Relaxed structures from a DFT study of an O vacancy near the interface of amorphous Al2O3 on amorphous InGaZn4O7

They can include metastable forms and reference structures, such as a clean host or a free molecule. Learned potentials proposed many of the starting structures, and made any amorphous part.

A periodic cell (Al52Ga11In11O154Zn44, charge +1, net moment 1 μB), relaxed in r2SCAN:
272
Lattice="11 0 0 0 11 0 0 0 25.5228" pbc="T T T"
Al 3.626 1.361 0.006
Zn 3.564 4.406 0.047
Zn 0.539 1.336 0.188
O 5.519 3.922 0.182
O 8.538 7.75 0.176
Al 10.664 4.583 0.347
Zn 2.244 6.977 0.364
Zn 10.494 7.902 0.419
Zn 5.07 8.633 0.378
Ga 6.627 0.502 0.523
O 6.988 9.731 0.589
In 7.529 5.803 0.665
O 3.192 8.856 0.786
Zn 8.586 2.316 1.42
O 2.971 5.607 1.43
O 5.976 7.184 1.431
O 3.984 1.853 1.665
O 10.387 1.549 1.81
O 6.857 1.357 2.135
O 7.721 3.982 2.073
O 10.807 4.474 2.139
O 0.84 7.612 2.073
In 7.699 8.435 2.122
In 5.666 3.188 2.299
Zn 4.435 6.495 2.394
Zn 1.325 5.695 2.55
O 8.668 6.596 2.568
Zn 2.328 8.899 2.606
Zn 10.637 10.88 2.751
Ga 3.026 0.969 2.983
O 9.484 9.342 2.975
O 1.626 10.696 2.999
Zn 0.299 2.772 3.144
O 4.798 4.847 3.357
Zn 10.446 7.65 3.477
In 8.929 4.811 3.631
O 3.76 7.913 3.596
O 2.136 2.448 3.681
O 6.893 9.545 3.671
Zn 6.264 0.586 3.839
O 4.325 10.984 3.831
O 5.46 2.455 4.398
O 1.895 5.515 4.408
Zn 5.195 8.951 4.454
Ga 8.601 9.976 4.617
O 10.152 3.34 4.702
In 3.308 3.843 4.742
O 10.245 0.137 4.778
Zn 5.684 5.75 4.822
O 0.913 8.466 4.806
O 9.935 6.315 5.027
Zn 2.562 7.303 5.032
Zn 1.089 10.44 5.035
O 7.524 5.005 5.248
O 7.614 0.387 5.359
O 6.288 7.374 5.593
Zn 4.215 0.594 5.681
Zn 9.408 1.574 5.819
In 0.386 4.79 5.756
Ga 8.067 6.814 5.915
O 8.842 8.632 5.88
In 6.417 3.231 6.141
O 4.677 4.621 6.111
O 4.909 9.755 6.219
O 2.345 0.287 6.253
O 1.93 3.576 6.433
In 10.726 7.962 6.482
O 3.26 7.65 6.786
Zn 6.553 10.738 6.87
O 5.359 1.44 7.082
Zn 1.544 1.857 7.125
O 8.137 2.397 7.075
Zn 5.285 8.084 7.261
Zn 2.917 9.605 7.263
O 0.495 6.18 7.38
O 10.712 1.407 7.594
O 8.575 6.742 7.729
O 0.915 9.124 7.704
Zn 4.654 5.082 7.966
Zn 2.062 7.099 8.155
O 6.293 4.02 8.257
Zn 9.566 2.684 8.425
O 6.64 9.525 8.382
Zn 0.085 10.689 8.477
Zn 4.178 1.061 8.588
O 5.447 6.684 8.594
Zn 6.874 2.218 8.703
O 2.556 2.113 8.922
Zn 7.419 5.487 8.872
O 3.838 10.185 8.926
Zn 10.497 5.619 8.998
In 8.221 8.382 9.04
Ga 2.789 3.937 9.28
O 9.094 4.321 9.326
O 9.456 10.003 9.506
O 1.145 4.557 9.736
O 5.62 1.354 9.94
O 2.558 7.385 9.928
O 8.468 1.945 10.015
Zn 5.65 10.127 10.078
O 1.134 10.773 10.139
O 10.512 7.084 10.288
O 7.515 6.926 10.386
Zn 5.429 7.096 10.456
In 2.839 9.442 10.647
Ga 8.544 0.235 10.662
In 1.988 1.491 10.913
O 3.651 3.349 11.087
Ga 8.485 3.575 11.088
Ga 1.174 7.073 11.078
Zn 10.701 9.659 11.159
Ga 5.389 2.549 11.298
O 6.671 3.896 11.347
O 4.761 8.746 11.272
O 7.17 10.27 11.29
Zn 0.421 4.382 11.538
O 3.438 0.257 11.731
Zn 8.998 6.904 11.68
O 9.582 4.886 11.873
O 9.826 0.233 11.975
O 1.226 8.708 11.952
O 0.65 2.548 12.072
O 5.013 6.094 12.145
Zn 3.485 4.966 12.202
O 1.661 5.753 12.307
O 9.41 8.614 12.581
Zn 6.61 5.264 12.826
O 8.52 2.533 12.866
Ga 10.175 1.706 12.954
Zn 7.755 9.57 12.995
O 5.562 1.701 13.054
Zn 4.778 7.86 13.057
Al 4.067 0.544 13.322
Zn 0.053 8.659 13.618
O 8.057 6.263 13.664
Zn 9.727 5.353 13.823
O 3.028 7.568 13.929
O 3.086 1.72 14.092
Ga 7.156 2.358 14.098
Zn 1.474 2.769 14.149
Al 1.96 6.143 14.147
O 6.401 8.398 14.109
Zn 4.393 3.143 14.238
O 2.874 4.492 14.166
O 0.219 6.831 14.303
O 4.246 10.056 14.317
O 0.069 1.328 14.439
O 6.253 4.025 14.374
O 10.838 3.997 14.434
O 7.228 10.748 14.558
O 1.266 9.731 14.745
Al 2.868 8.994 14.94
Al 7.601 7.364 15.003
Al 5.813 9.841 15.246
Al 0.364 0.044 15.533
O 7.84 1.929 15.783
O 9.053 7.862 15.899
Al 8.145 0.216 15.986
O 4.367 5.694 16.045
O 1.798 5.973 16.002
O 9.725 10.449 15.95
Al 5.955 4.822 16.07
Al 0.182 6.799 16.098
O 4.596 3.234 16.198
Al 10.878 3.904 16.166
Al 3.019 4.442 16.194
O 6.791 6.436 16.226
O 1.592 3.257 16.263
O 5.363 0.21 16.552
O 3.191 8.48 16.581
O 10.149 5.503 16.677
O 6.38 8.949 16.688
O 0.954 0.554 17.023
O 7.442 4.218 16.988
Al 9.747 9.019 16.997
O 0.37 8.284 17.069
Al 4.883 1.797 17.185
O 9.912 2.96 17.232
Al 1.654 2.004 17.545
Al 8.018 2.597 17.519
Al 3.548 6.502 17.457
Al 8.602 5.402 17.599
O 7.76 0.02 17.727
Al 6.439 7.496 17.799
Al 1.957 8.71 17.841
O 3.314 1.548 17.971
O 3.094 4.752 17.97
Al 6.105 10.273 17.985
O 6.22 2.386 18.226
O 5.049 6.586 18.459
O 7.795 6.633 18.582
O 2.431 7.234 18.623
O 9.5 9.458 18.694
O 1.121 2.955 18.929
O 2.237 10.078 18.866
O 8.84 1.919 19.054
Al 10.235 3.103 19.11
O 9.177 4.59 19.137
O 5.989 8.849 19.077
O 5.123 0.181 19.326
Al 8.963 0.164 19.25
Al 3.356 0.371 19.296
Al 2.53 4.203 19.528
Al 5.773 3.12 19.751
O 3.968 3.112 20.121
O 6.469 4.717 20.077
O 1.133 5.318 20.065
Al 5.2 5.947 20.1
Al 10.015 8.523 20.087
Al 8.184 5.649 20.183
O 0.742 8.435 20.158
O 10.691 0.279 20.278
Al 2.02 6.986 20.336
Al 1.193 10.17 20.447
O 9.351 7.01 20.488
O 3.573 5.589 20.64
Al 5.046 8.657 20.572
O 7.778 10.833 20.563
O 2.462 0.446 20.823
Al 6.13 0.363 20.887
O 10.541 3.051 20.947
O 3.315 8.347 20.98
O 5.932 2.088 21.173
O 5.862 7.178 21.197
Al 0.56 4.398 21.429
Al 10.747 1.455 21.686
O 9.533 9.208 21.664
O 5.294 10.003 21.656
Al 4.278 2.638 21.865
O 2.177 3.788 22.038
O 8.363 5.572 22.044
O 1.826 6.657 22.142
Al 9.029 7.315 22.211
Al 8.415 10.501 22.242
O 0.955 10.088 22.383
O 9.237 1.149 22.54
Al 3.279 5.349 22.516
Al 2.352 0.338 22.612
O 3.97 1.162 22.796
O 4.71 4.099 22.82
Al 2.971 8.083 22.755
O 1.068 1.638 22.95
O 6.839 0.328 22.986
O 10.775 4.831 22.973
O 7.628 7.965 23.008
Al 5.972 7.234 23.09
O 4.207 6.841 23.163
O 10.431 7.511 23.302
O 7.541 3.391 23.4
Al 8.943 4.592 23.352
Al 10.615 9.33 23.393
Al 5.071 10.564 23.39
O 3.26 9.853 23.493
Al 7.889 1.673 23.558
Al 0.814 6.368 23.668
Al 1.638 3.285 23.776
O 8.961 9.964 23.915
Al 6.033 4.232 24.007
O 2.271 5.108 24.091
O 5.747 8.874 24.1
O 6.533 5.894 24.207
O 1.93 7.88 24.231
Al 7.694 8.9 24.565
O 3.026 2.761 24.748
Al 2.114 9.582 25.015
O 5.05 0.41 25.076
O 0.393 3.171 25.114
O 9.055 4.733 25.135
O 0.29 9.555 25.108
O 7.99 1.484 25.283
O 0.333 6.148 25.434
O 2.173 0.34 25.485

A periodic cell (Al52Ga11In11O154Zn44, charge +1, net moment 1 μB), relaxed in r2SCAN:
272
Lattice="11 0 0 0 11 0 0 0 25.5228" pbc="T T T"
O 2.161 0.322 0.007
Al 3.604 1.351 0.042
Zn 3.553 4.396 0.037
Zn 0.525 1.315 0.21
O 5.505 3.905 0.188
O 8.533 7.752 0.183
Al 10.661 4.57 0.351
Zn 2.244 6.965 0.372
Zn 10.493 7.891 0.404
Zn 5.063 8.632 0.389
Ga 6.62 0.505 0.527
O 6.984 9.736 0.606
In 7.53 5.808 0.662
O 3.184 8.839 0.801
Zn 8.587 2.316 1.439
O 2.976 5.591 1.442
O 5.982 7.184 1.442
O 3.947 1.869 1.701
O 10.384 1.543 1.845
O 6.832 1.371 2.149
O 7.703 3.975 2.091
O 10.807 4.467 2.148
O 0.839 7.598 2.067
In 7.71 8.439 2.13
In 5.637 3.186 2.292
Zn 4.437 6.493 2.39
Zn 1.326 5.691 2.553
O 8.673 6.594 2.566
Zn 2.31 8.898 2.626
Zn 10.673 10.885 2.818
Ga 3.02 0.956 3.037
O 9.486 9.356 3
O 1.636 10.69 3.05
Zn 0.311 2.771 3.154
O 4.822 4.854 3.386
Zn 10.443 7.656 3.473
In 8.924 4.812 3.63
O 3.764 7.897 3.602
O 6.904 9.517 3.703
Zn 6.29 0.525 3.808
O 2.133 2.446 3.753
O 4.371 10.953 3.792
O 1.909 5.486 4.417
Zn 5.159 8.985 4.443
O 5.314 2.455 4.468
Ga 8.615 9.983 4.646
O 10.169 3.355 4.717
In 3.343 3.844 4.746
O 10.253 0.139 4.825
Zn 5.729 5.778 4.815
O 0.92 8.43 4.762
O 9.896 6.318 5.035
Zn 2.562 7.299 5.035
Zn 1.074 10.404 5.196
O 7.52 4.967 5.259
O 7.606 0.409 5.356
Zn 4.322 0.675 5.645
O 6.334 7.363 5.639
In 0.362 4.828 5.742
Zn 9.438 1.596 5.856
O 8.867 8.648 5.914
Ga 8.114 6.825 5.952
In 6.453 3.207 6.117
O 2.469 0.38 6.167
O 4.691 4.674 6.155
O 4.921 9.784 6.215
O 1.926 3.65 6.545
In 10.774 8.034 6.496
O 3.268 7.679 6.783
Zn 6.58 10.718 6.895
O 5.449 1.454 7.13
Zn 1.586 1.794 7.106
O 8.145 2.439 7.096
O 0.529 6.256 7.33
Zn 5.334 8.115 7.262
Zn 2.956 9.652 7.264
O 0.882 9.518 7.378
O 10.728 1.532 7.575
O 8.605 6.747 7.774
Ga 4.676 5.031 7.985
Zn 2.242 6.848 8.141
O 6.239 4.056 8.27
Zn 9.579 2.76 8.446
O 6.658 9.434 8.36
Zn 2.329 4.054 8.513
Zn 0.101 10.832 8.542
Zn 4.197 1.117 8.609
O 5.353 6.631 8.574
Zn 6.877 2.221 8.715
O 2.595 2.16 8.865
Zn 7.427 5.505 8.92
Zn 10.38 5.735 8.943
O 3.858 10.223 8.927
In 8.303 8.415 9.138
O 9.028 4.361 9.331
O 9.491 10.092 9.501
O 1.008 4.768 9.623
O 2.461 7.506 9.854
O 5.666 1.33 9.968
O 8.481 1.975 10.021
Zn 5.644 10.113 10.063
O 10.402 7.216 10.226
O 1.164 10.901 10.181
O 7.469 6.932 10.388
Zn 5.425 7.1 10.463
Ga 8.535 0.268 10.676
In 2.821 9.503 10.661
In 2.161 1.645 10.898
Ga 1.099 7.101 10.999
Ga 8.484 3.597 11.117
O 4.738 8.735 11.249
Zn 10.74 9.79 11.212
O 7.217 10.172 11.219
Ga 5.431 2.475 11.382
O 3.715 3.157 11.42
O 6.667 3.88 11.351
Zn 0.444 4.384 11.427
Zn 8.964 6.917 11.715
O 3.466 0.244 11.771
O 9.607 4.922 11.835
O 1.198 8.716 11.927
O 9.762 0.268 12.034
O 0.671 2.581 12.033
Zn 3.445 4.928 12.087
O 4.975 6.076 12.113
O 1.652 5.782 12.232
O 9.405 8.621 12.592
Zn 6.567 5.258 12.82
O 8.536 2.58 12.882
Ga 10.209 1.77 12.954
Zn 4.756 7.843 13.043
Zn 7.759 9.573 12.997
O 5.635 1.616 13.122
Al 4.082 0.524 13.368
O 8.05 6.239 13.639
Zn 0.053 8.635 13.611
Zn 9.729 5.316 13.792
O 3.012 7.554 13.912
Ga 7.166 2.367 14.112
Zn 1.508 2.753 14.132
Al 1.948 6.127 14.101
O 6.386 8.358 14.1
O 3.121 1.683 14.183
Zn 4.377 3.155 14.196
O 2.836 4.483 14.152
O 0.199 6.792 14.271
O 4.246 10.012 14.332
O 0.128 1.288 14.396
O 10.783 3.918 14.412
O 6.241 4.022 14.364
O 7.245 10.682 14.576
O 1.262 9.686 14.761
Al 2.867 8.959 14.948
Al 7.6 7.336 14.989
Al 5.815 9.8 15.245
Al 0.376 0.026 15.522
O 7.838 1.9 15.783
O 9.053 7.849 15.884
Al 8.149 0.189 15.988
O 4.361 5.699 16.03
O 1.782 5.969 15.974
O 9.736 10.44 15.958
Al 10.852 3.87 16.144
Al 5.934 4.798 16.067
Al 0.162 6.775 16.073
O 4.602 3.242 16.187
Al 2.996 4.453 16.166
O 6.811 6.403 16.228
O 1.574 3.257 16.252
O 5.361 0.189 16.548
O 10.126 5.474 16.648
O 3.187 8.438 16.591
O 6.361 8.916 16.694
O 0.957 0.546 17.014
O 7.424 4.186 16.989
Al 9.748 9.001 16.992
O 0.359 8.247 17.07
Al 4.875 1.788 17.155
O 9.902 2.931 17.23
Al 3.546 6.504 17.446
Al 1.653 2 17.526
Al 8.008 2.57 17.52
Al 8.581 5.383 17.578
O 7.754 10.993 17.729
Al 6.439 7.473 17.802
Al 1.943 8.68 17.842
O 3.081 4.751 17.949
O 3.312 1.54 17.959
Al 6.093 10.25 17.98
O 6.207 2.355 18.224
O 5.048 6.566 18.457
O 7.793 6.613 18.584
O 2.433 7.216 18.634
O 9.497 9.438 18.694
O 1.118 2.943 18.919
O 2.22 10.059 18.857
O 8.832 1.899 19.057
Al 10.23 3.085 19.1
O 9.174 4.574 19.124
O 5.991 8.831 19.086
Al 8.953 0.143 19.249
O 5.103 0.148 19.324
Al 3.339 0.356 19.276
Al 2.52 4.191 19.501
Al 5.761 3.104 19.741
O 3.956 3.11 20.113
O 6.464 4.699 20.078
O 1.135 5.3 20.072
Al 5.198 5.934 20.102
Al 10.009 8.505 20.088
Al 8.185 5.628 20.176
O 0.736 8.415 20.164
O 10.681 0.258 20.282
Al 2.022 6.969 20.343
Al 1.186 10.151 20.441
O 9.345 6.993 20.494
O 3.57 5.582 20.647
Al 5.043 8.647 20.579
O 7.766 10.824 20.569
O 2.455 0.43 20.814
Al 6.111 0.348 20.866
O 10.54 3.032 20.942
O 3.312 8.341 20.991
O 5.913 2.069 21.166
O 5.856 7.164 21.206
Al 0.564 4.372 21.431
Al 10.739 1.438 21.683
O 9.522 9.193 21.668
O 5.298 9.993 21.668
Al 4.26 2.63 21.859
O 8.359 5.553 22.049
O 2.179 3.766 22.052
O 1.823 6.642 22.151
Al 9.02 7.299 22.215
Al 8.403 10.492 22.245
O 0.954 10.067 22.38
O 9.231 1.139 22.546
Al 3.277 5.337 22.518
Al 2.348 0.323 22.602
O 3.962 1.151 22.793
O 4.706 4.085 22.826
Al 2.965 8.074 22.762
O 6.835 0.319 23.02
O 1.06 1.617 22.952
O 10.777 4.807 22.978
O 7.622 7.947 23.021
Al 5.965 7.223 23.097
O 4.201 6.831 23.176
O 10.425 7.495 23.307
O 7.539 3.376 23.413
Al 8.943 4.575 23.355
Al 10.609 9.317 23.386
Al 5.065 10.57 23.397
O 3.254 9.848 23.508
Al 7.891 1.659 23.574
Al 0.811 6.353 23.67
Al 1.629 3.262 23.782
O 8.956 9.954 23.918
Al 6.027 4.216 24.012
O 2.267 5.092 24.099
O 5.745 8.87 24.115
O 6.522 5.88 24.218
O 1.926 7.867 24.24
Al 7.684 8.899 24.569
O 3.011 2.74 24.761
Al 2.108 9.572 25.026
O 5.034 0.413 25.099
O 0.382 3.15 25.125
O 9.051 4.723 25.143
O 0.284 9.546 25.103
O 7.993 1.482 25.306
O 0.331 6.132 25.438

A periodic cell (Al52Ga11In11O154Zn44, charge +2), relaxed in r2SCAN:
272
Lattice="11 0 0 0 11 0 0 0 25.5228" pbc="T T T"
O 2.162 0.302 0.017
Al 3.603 1.333 0.038
Zn 3.558 4.383 0.02
Zn 0.52 1.295 0.172
O 5.521 3.912 0.171
O 8.518 7.705 0.179
Al 10.661 4.56 0.34
Zn 2.251 6.923 0.329
Zn 10.488 7.878 0.384
Zn 5.066 8.621 0.367
Ga 6.633 0.482 0.504
In 7.497 5.772 0.609
O 6.977 9.708 0.591
O 3.189 8.814 0.786
Zn 8.595 2.306 1.412
O 2.969 5.57 1.432
O 5.987 7.151 1.435
O 3.949 1.848 1.7
O 10.393 1.541 1.825
O 6.853 1.347 2.124
O 7.726 3.997 2.061
O 10.815 4.46 2.145
O 0.828 7.585 2.062
In 7.705 8.413 2.108
In 5.665 3.179 2.244
Zn 4.414 6.503 2.358
Zn 1.329 5.699 2.556
Zn 2.268 8.885 2.57
O 8.749 6.642 2.667
Zn 10.654 10.886 2.801
Ga 3.004 0.941 3.025
O 9.449 9.381 2.951
Zn 0.328 2.747 3.127
O 1.625 10.665 3.057
O 4.829 4.879 3.358
Zn 10.4 7.663 3.455
In 8.993 4.794 3.596
O 3.714 7.881 3.59
O 6.853 9.439 3.694
Zn 6.279 0.555 3.807
O 2.139 2.42 3.771
O 4.353 10.979 3.831
O 5.406 2.471 4.34
Zn 5.03 9.077 4.308
O 1.943 5.456 4.419
Ga 8.575 9.925 4.609
O 10.192 3.297 4.704
In 3.38 3.821 4.702
O 10.223 0.08 4.807
Zn 5.779 5.707 4.769
O 0.81 8.356 4.785
Zn 2.496 7.311 5.039
O 7.546 4.946 5.185
O 9.922 6.189 5.162
Zn 0.987 10.308 5.191
O 7.635 0.412 5.308
In 0.412 4.761 5.746
Zn 4.275 0.467 5.754
Zn 9.46 1.572 5.81
O 8.756 8.501 5.801
In 6.494 3.082 6.021
Ga 8.143 6.677 6.053
O 5.179 9.741 6.108
O 2.414 0.217 6.199
O 4.74 4.512 6.162
O 6.229 6.864 6.352
O 1.974 3.566 6.528
In 10.699 7.885 6.539
O 3.171 7.862 6.749
Zn 6.696 10.718 6.9
O 5.45 1.434 7.078
Zn 1.601 1.702 7.063
O 8.147 2.397 7.098
O 0.736 6.189 7.333
O 0.602 9.523 7.377
O 10.739 1.515 7.535
Ga 5.396 5.547 7.527
Zn 5.096 8.381 7.47
Zn 2.572 9.618 7.472
O 8.854 6.804 7.824
O 6.54 4.307 8.214
Zn 2.495 6.798 8.223
Zn 9.606 2.72 8.427
Zn 2.161 3.919 8.441
O 6.681 9.451 8.431
Zn 4.231 1.081 8.589
Zn 0.006 10.865 8.606
Zn 6.882 2.358 8.711
O 4.606 6.653 8.703
O 2.613 2.104 8.841
O 3.876 10.164 8.854
Zn 10.634 5.787 8.962
Zn 7.814 5.468 9.087
In 8.378 8.445 9.174
O 9.355 4.334 9.36
O 9.453 10.158 9.617
O 1.317 4.931 9.706
O 2.204 7.782 9.777
O 5.679 1.421 9.911
O 8.473 2.033 10.023
Zn 5.678 10.117 10.12
O 1.178 10.96 10.181
O 7.421 6.941 10.33
O 10.341 7.213 10.287
Zn 5.385 7.037 10.462
In 2.832 9.565 10.695
Ga 8.511 0.357 10.775
In 2.182 1.7 10.911
Ga 1.046 7.241 11.059
Ga 8.536 3.576 11.185
O 4.737 8.722 11.228
O 6.71 3.927 11.305
Zn 10.778 9.964 11.336
O 7.157 10.324 11.337
Ga 5.452 2.526 11.364
O 3.733 3.195 11.405
Zn 0.48 4.466 11.419
O 3.527 0.291 11.735
Zn 8.934 6.953 11.772
O 9.624 4.942 11.855
O 0.7 2.664 12.033
Zn 3.405 4.962 12.049
O 1.18 8.823 12.021
O 9.779 0.422 12.087
O 4.967 6.075 12.135
O 1.654 5.885 12.233
O 9.382 8.683 12.613
Zn 6.565 5.258 12.824
O 8.507 2.61 12.904
Zn 4.765 7.856 13.048
Zn 7.743 9.611 13.046
O 5.661 1.644 13.088
Ga 10.235 1.929 13.063
Al 4.133 0.542 13.35
O 8.049 6.268 13.617
Zn 0.005 8.646 13.675
Zn 9.731 5.322 13.814
O 3.025 7.578 13.917
Ga 7.144 2.369 14.132
Zn 1.562 2.742 14.145
O 2.797 4.492 14.133
Al 1.958 6.163 14.104
O 6.382 8.374 14.108
O 3.174 1.696 14.165
Zn 4.379 3.201 14.181
O 0.178 6.769 14.27
O 4.247 10.028 14.321
O 0.237 1.245 14.366
O 10.646 3.78 14.378
O 6.233 4.037 14.362
O 7.215 10.715 14.596
O 1.25 9.658 14.823
Al 7.594 7.349 14.99
Al 2.873 8.973 14.961
Al 5.801 9.813 15.264
Al 0.377 0.021 15.545
O 7.837 1.911 15.786
O 9.065 7.843 15.871
O 9.724 10.438 15.946
Al 8.143 0.2 15.999
O 4.346 5.702 16.013
O 1.777 5.985 15.966
Al 10.799 3.813 16.117
Al 5.92 4.804 16.074
Al 0.147 6.761 16.08
O 4.587 3.248 16.178
O 1.543 3.264 16.232
Al 2.975 4.464 16.163
O 6.808 6.403 16.217
O 5.34 0.184 16.556
O 10.103 5.436 16.593
O 3.198 8.439 16.599
O 6.389 8.926 16.694
O 0.916 0.561 17.044
O 7.406 4.181 16.992
Al 9.743 8.999 16.991
Al 4.855 1.792 17.149
O 0.346 8.228 17.085
O 9.88 2.897 17.238
Al 3.546 6.512 17.438
Al 1.635 2.012 17.529
Al 7.982 2.562 17.539
Al 8.57 5.377 17.564
O 7.745 0.02 17.735
Al 6.438 7.479 17.8
Al 1.937 8.672 17.844
O 3.293 1.542 17.948
O 3.07 4.753 17.938
Al 6.088 10.259 17.987
O 6.186 2.354 18.22
O 5.051 6.555 18.441
O 7.795 6.614 18.569
O 2.433 7.211 18.631
O 9.481 9.444 18.687
O 2.215 10.058 18.849
O 1.106 2.956 18.917
O 8.805 1.911 19.088
Al 10.217 3.081 19.105
O 9.179 4.579 19.107
O 5.973 8.829 19.076
O 5.092 0.15 19.324
Al 8.946 0.151 19.257
Al 3.329 0.359 19.268
Al 2.515 4.196 19.493
Al 5.751 3.101 19.742
O 3.945 3.105 20.102
O 6.462 4.696 20.069
O 1.13 5.298 20.07
Al 5.194 5.929 20.089
Al 10 8.507 20.078
Al 8.185 5.625 20.163
O 0.727 8.414 20.15
O 10.673 0.256 20.275
Al 2.01 6.967 20.336
Al 1.179 10.149 20.43
O 9.338 6.994 20.481
O 3.567 5.576 20.636
Al 5.028 8.646 20.569
O 7.755 10.811 20.567
O 2.443 0.434 20.805
Al 6.102 0.345 20.868
O 10.534 3.026 20.946
O 3.298 8.338 20.983
O 5.899 2.066 21.166
O 5.845 7.163 21.191
Al 0.566 4.362 21.424
Al 10.735 1.428 21.681
O 9.521 9.188 21.664
O 5.286 9.987 21.662
Al 4.237 2.621 21.847
O 2.18 3.752 22.048
O 8.366 5.541 22.033
O 1.817 6.633 22.143
Al 9.018 7.288 22.202
Al 8.393 10.476 22.242
O 0.949 10.06 22.37
O 9.228 1.119 22.541
Al 3.273 5.332 22.507
Al 2.342 0.313 22.594
O 3.952 1.142 22.79
O 4.694 4.075 22.813
Al 2.957 8.068 22.751
O 6.827 0.31 23.012
O 1.055 1.606 22.958
O 10.782 4.798 22.973
O 7.617 7.932 23.006
Al 5.956 7.218 23.072
O 4.193 6.826 23.165
Al 8.95 4.56 23.334
O 10.417 7.486 23.302
O 7.54 3.368 23.394
Al 10.602 9.309 23.374
Al 5.057 10.562 23.389
O 3.248 9.839 23.503
Al 7.886 1.651 23.555
Al 0.801 6.343 23.655
Al 1.63 3.252 23.778
O 8.947 9.934 23.917
Al 6.026 4.203 23.975
O 2.269 5.085 24.095
O 5.742 8.856 24.098
O 6.51 5.868 24.185
O 1.916 7.86 24.228
Al 7.679 8.871 24.556
O 3.012 2.726 24.762
Al 2.104 9.557 25.014
O 5.034 0.397 25.095
O 0.385 3.141 25.121
O 9.052 4.709 25.125
O 0.279 9.538 25.096
O 7.996 1.473 25.285
O 0.329 6.122 25.429
